Relaxed structures from a DFT study of CH3F adsorbed on Co(0001)

They can include metastable forms and reference structures, such as a clean host or a free molecule. Learned potentials proposed many of the starting structures, and made any amorphous part.

A slab (CCo64FH3, net moment 103.9 μB), relaxed in rev-vdW-DF2 with the first 32 atoms held:
69
Lattice="9.913 0 0 -4.9565 8.5849 0 0 0 22.5" pbc="T T F"
Co 0 1.431 6
Co 2.478 1.431 6
Co 4.957 1.431 6
Co 7.435 1.431 6
Co -1.239 3.577 6
Co 1.239 3.577 6
Co 3.717 3.577 6
Co 6.196 3.577 6
Co -2.478 5.723 6
Co 0 5.723 6
Co 2.478 5.723 6
Co 4.957 5.723 6
Co -3.717 7.87 6
Co -1.239 7.87 6
Co 1.239 7.87 6
Co 3.717 7.87 6
Co 1.239 0.715 8.001
Co 3.717 0.715 8.001
Co 6.196 0.715 8.001
Co 8.674 0.715 8.001
Co 0 2.862 8.001
Co 2.478 2.862 8.001
Co 4.957 2.862 8.001
Co 7.435 2.862 8.001
Co -1.239 5.008 8.001
Co 1.239 5.008 8.001
Co 3.717 5.008 8.001
Co 6.196 5.008 8.001
Co -2.478 7.154 8.001
Co 0 7.154 8.001
Co 2.478 7.154 8.001
Co 4.957 7.154 8.001
Co 0.01 1.425 10.04
Co 2.489 1.425 10.041
Co 4.968 1.425 10.04
Co 7.445 1.424 10.039
Co -1.228 3.571 10.039
Co 1.25 3.571 10.041
Co 3.727 3.57 10.038
Co 6.206 3.577 10.05
Co -2.473 5.714 10.049
Co 0.01 5.718 10.04
Co 2.488 5.719 10.038
Co 4.973 5.714 10.049
Co -3.707 7.865 10.037
Co -1.228 7.863 10.039
Co 1.25 7.864 10.042
Co 3.726 7.863 10.038
Co 1.247 0.712 11.984
Co 3.725 0.711 11.983
Co 6.203 0.71 11.983
Co 8.682 0.71 11.983
Co 7.448 2.848 11.976
Co 0.01 2.856 11.984
Co 2.485 2.857 11.984
Co 4.958 2.85 11.977
Co -1.221 5.004 11.977
Co 1.248 5.004 11.983
Co 3.714 5.004 11.972
Co 6.202 5.005 12.027
Co 2.486 7.149 11.983
Co -2.467 7.159 11.974
Co 0.008 7.151 11.983
Co 4.959 7.159 11.971
F 6.298 4.94 14.533
H 5.572 6.787 15.022
H 4.407 5.414 15.147
C 5.44 5.74 15.326
H 5.73 5.59 16.373

A slab (CCo64FH3, net moment 103.9 μB), relaxed in rev-vdW-DF2 with the first 32 atoms held:
69
Lattice="9.913 0 0 -4.9565 8.5849 0 0 0 22.5" pbc="T T F"
Co 0 1.431 6
Co 2.478 1.431 6
Co 4.957 1.431 6
Co 7.435 1.431 6
Co -1.239 3.577 6
Co 1.239 3.577 6
Co 3.717 3.577 6
Co 6.196 3.577 6
Co -2.478 5.723 6
Co 0 5.723 6
Co 2.478 5.723 6
Co 4.957 5.723 6
Co -3.717 7.87 6
Co -1.239 7.87 6
Co 1.239 7.87 6
Co 3.717 7.87 6
Co 1.239 0.715 8.001
Co 3.717 0.715 8.001
Co 6.196 0.715 8.001
Co 8.674 0.715 8.001
Co 0 2.862 8.001
Co 2.478 2.862 8.001
Co 4.957 2.862 8.001
Co 7.435 2.862 8.001
Co -1.239 5.008 8.001
Co 1.239 5.008 8.001
Co 3.717 5.008 8.001
Co 6.196 5.008 8.001
Co -2.478 7.154 8.001
Co 0 7.154 8.001
Co 2.478 7.154 8.001
Co 4.957 7.154 8.001
Co 0.011 1.424 10.037
Co 2.489 1.425 10.041
Co 4.966 1.425 10.039
Co 7.445 1.431 10.05
Co -1.235 3.567 10.047
Co 1.251 3.572 10.037
Co 3.728 3.572 10.04
Co -2.469 5.718 10.037
Co 0.012 5.717 10.037
Co 2.489 5.717 10.042
Co 4.966 5.717 10.04
Co -3.707 7.864 10.041
Co -1.229 7.864 10.04
Co 1.25 7.863 10.039
Co 3.727 7.863 10.04
Co 6.211 3.568 10.05
Co 1.248 0.711 11.985
Co 3.723 0.71 11.983
Co 6.198 0.702 11.976
Co 8.688 0.704 11.977
Co 0.019 2.857 11.971
Co 2.484 2.858 11.983
Co 4.954 2.857 11.977
Co 7.443 2.858 12.027
Co -1.226 5.013 11.97
Co 1.246 5.003 11.982
Co 3.724 5.004 11.984
Co 6.2 5.013 11.976
Co 0.007 7.148 11.983
Co 2.486 7.149 11.983
Co 4.964 7.15 11.984
Co -2.47 7.151 11.984
F 7.354 2.798 14.53
H -0.608 3.036 15.092
H -1.618 4.533 15.062
C -1.593 3.466 15.321
H -1.863 3.305 16.372

A slab (CCo64FH3, net moment 103.9 μB), relaxed in rev-vdW-DF2 with the first 32 atoms held:
69
Lattice="9.913 0 0 -4.9565 8.5849 0 0 0 22.5" pbc="T T F"
Co 0 1.431 6
Co 2.478 1.431 6
Co 4.957 1.431 6
Co 7.435 1.431 6
Co -1.239 3.577 6
Co 1.239 3.577 6
Co 3.717 3.577 6
Co 6.196 3.577 6
Co -2.478 5.723 6
Co 0 5.723 6
Co 2.478 5.723 6
Co 4.957 5.723 6
Co -3.717 7.87 6
Co -1.239 7.87 6
Co 1.239 7.87 6
Co 3.717 7.87 6
Co 1.239 0.715 8.001
Co 3.717 0.715 8.001
Co 6.196 0.715 8.001
Co 8.674 0.715 8.001
Co 0 2.862 8.001
Co 2.478 2.862 8.001
Co 4.957 2.862 8.001
Co 7.435 2.862 8.001
Co -1.239 5.008 8.001
Co 1.239 5.008 8.001
Co 3.717 5.008 8.001
Co 6.196 5.008 8.001
Co -2.478 7.154 8.001
Co 0 7.154 8.001
Co 2.478 7.154 8.001
Co 4.957 7.154 8.001
Co 0.011 1.425 10.042
Co 2.489 1.425 10.041
Co 4.967 1.425 10.04
Co 7.446 1.425 10.041
Co -1.228 3.571 10.042
Co 1.25 3.571 10.042
Co 3.728 3.571 10.041
Co 6.206 3.571 10.041
Co -2.468 5.717 10.042
Co 0.011 5.717 10.041
Co 2.489 5.717 10.041
Co 4.967 5.717 10.042
Co -3.707 7.863 10.042
Co -1.229 7.863 10.04
Co 1.25 7.863 10.04
Co 3.728 7.863 10.041
Co 1.247 0.711 11.984
Co 3.725 0.711 11.98
Co 6.205 0.712 11.981
Co 8.682 0.711 11.983
Co 0.008 2.857 11.984
Co 2.486 2.857 11.984
Co 4.964 2.857 11.982
Co 7.443 2.858 11.983
Co -1.231 5.004 11.984
Co 1.247 5.004 11.984
Co 3.725 5.003 11.984
Co 6.204 5.003 11.984
Co 0.008 7.149 11.98
Co 2.486 7.15 11.982
Co 4.964 7.15 11.984
Co -2.47 7.15 11.984
H 6.18 0.677 14.894
H 4.409 0.707 15.231
H 0.348 7.725 15.247
C 5.364 0.216 15.475
F 5.627 0.381 16.833

A slab (CCo64FH3, net moment 103.9 μB), relaxed in rev-vdW-DF2 with the first 32 atoms held:
69
Lattice="9.913 0 0 -4.9565 8.5849 0 0 0 22.5" pbc="T T F"
Co 0 1.431 6
Co 2.478 1.431 6
Co 4.957 1.431 6
Co 7.435 1.431 6
Co -1.239 3.577 6
Co 1.239 3.577 6
Co 3.717 3.577 6
Co 6.196 3.577 6
Co -2.478 5.723 6
Co 0 5.723 6
Co 2.478 5.723 6
Co 4.957 5.723 6
Co -3.717 7.87 6
Co -1.239 7.87 6
Co 1.239 7.87 6
Co 3.717 7.87 6
Co 1.239 0.715 8.001
Co 3.717 0.715 8.001
Co 6.196 0.715 8.001
Co 8.674 0.715 8.001
Co 0 2.862 8.001
Co 2.478 2.862 8.001
Co 4.957 2.862 8.001
Co 7.435 2.862 8.001
Co -1.239 5.008 8.001
Co 1.239 5.008 8.001
Co 3.717 5.008 8.001
Co 6.196 5.008 8.001
Co -2.478 7.154 8.001
Co 0 7.154 8.001
Co 2.478 7.154 8.001
Co 4.957 7.154 8.001
Co 0.011 1.424 10.039
Co 2.488 1.425 10.04
Co 4.967 1.425 10.041
Co 7.445 1.425 10.041
Co -1.23 3.57 10.037
Co 1.25 3.578 10.049
Co 3.728 3.57 10.039
Co 6.206 3.571 10.04
Co -2.468 5.719 10.038
Co 0.017 5.714 10.049
Co 2.483 5.714 10.05
Co 4.967 5.718 10.039
Co -3.707 7.864 10.041
Co -1.23 7.863 10.038
Co 1.25 7.864 10.038
Co 3.728 7.863 10.04
Co 1.246 0.71 11.983
Co 3.725 0.709 11.983
Co 6.203 0.712 11.984
Co 8.681 0.711 11.984
Co 0.001 2.849 11.974
Co 2.491 2.848 11.977
Co 4.966 2.856 11.984
Co 7.442 2.857 11.984
Co -1.242 5.003 11.971
Co 1.245 5.004 12.027
Co 3.736 5.003 11.976
Co 6.205 5.004 11.983
Co -2.47 7.149 11.983
Co 0.002 7.159 11.972
Co 2.489 7.158 11.977
Co 4.965 7.15 11.983
F 1.349 4.952 14.534
H -0.602 4.618 15.048
H -0.037 6.331 15.132
C 0.226 5.284 15.331
H 0.513 5.136 16.379

A slab (CCo64FH3, net moment 103.9 μB), relaxed in rev-vdW-DF2 with the first 32 atoms held:
69
Lattice="9.913 0 0 -4.9565 8.5849 0 0 0 22.5" pbc="T T F"
Co 0 1.431 6
Co 2.478 1.431 6
Co 4.957 1.431 6
Co 7.435 1.431 6
Co -1.239 3.577 6
Co 1.239 3.577 6
Co 3.717 3.577 6
Co 6.196 3.577 6
Co -2.478 5.723 6
Co 0 5.723 6
Co 2.478 5.723 6
Co 4.957 5.723 6
Co -3.717 7.87 6
Co -1.239 7.87 6
Co 1.239 7.87 6
Co 3.717 7.87 6
Co 1.239 0.715 8.001
Co 3.717 0.715 8.001
Co 6.196 0.715 8.001
Co 8.674 0.715 8.001
Co 0 2.862 8.001
Co 2.478 2.862 8.001
Co 4.957 2.862 8.001
Co 7.435 2.862 8.001
Co -1.239 5.008 8.001
Co 1.239 5.008 8.001
Co 3.717 5.008 8.001
Co 6.196 5.008 8.001
Co -2.478 7.154 8.001
Co 0 7.154 8.001
Co 2.478 7.154 8.001
Co 4.957 7.154 8.001
Co 0.009 1.424 10.039
Co 2.489 1.426 10.038
Co 4.967 1.424 10.04
Co 7.445 1.425 10.042
Co -1.23 3.571 10.04
Co 1.249 3.571 10.041
Co 3.728 3.571 10.04
Co 6.207 3.57 10.038
Co -2.467 5.724 10.049
Co 0.011 5.717 10.039
Co 2.488 5.717 10.04
Co 4.966 5.717 10.036
Co -3.701 7.86 10.049
Co -1.234 7.86 10.05
Co 1.25 7.864 10.039
Co 3.727 7.865 10.038
Co 1.241 0.72 11.973
Co 3.728 0.72 11.977
Co 6.204 0.712 11.983
Co 8.682 0.711 11.984
Co 0.007 2.856 11.983
Co 2.486 2.859 11.984
Co 4.964 2.858 11.983
Co 7.442 2.857 11.983
Co -1.228 4.995 11.977
Co 1.249 5.003 11.984
Co 3.724 5.003 11.983
Co 6.196 4.995 11.972
Co -2.472 7.15 12.027
Co 0.019 7.149 11.975
Co 4.953 7.149 11.971
Co 2.487 7.15 11.983
F -2.354 7.157 14.531
H 5.842 6.206 15.101
H -4.128 8.011 15.082
C -3.522 7.129 15.331
H -3.201 7.151 16.379
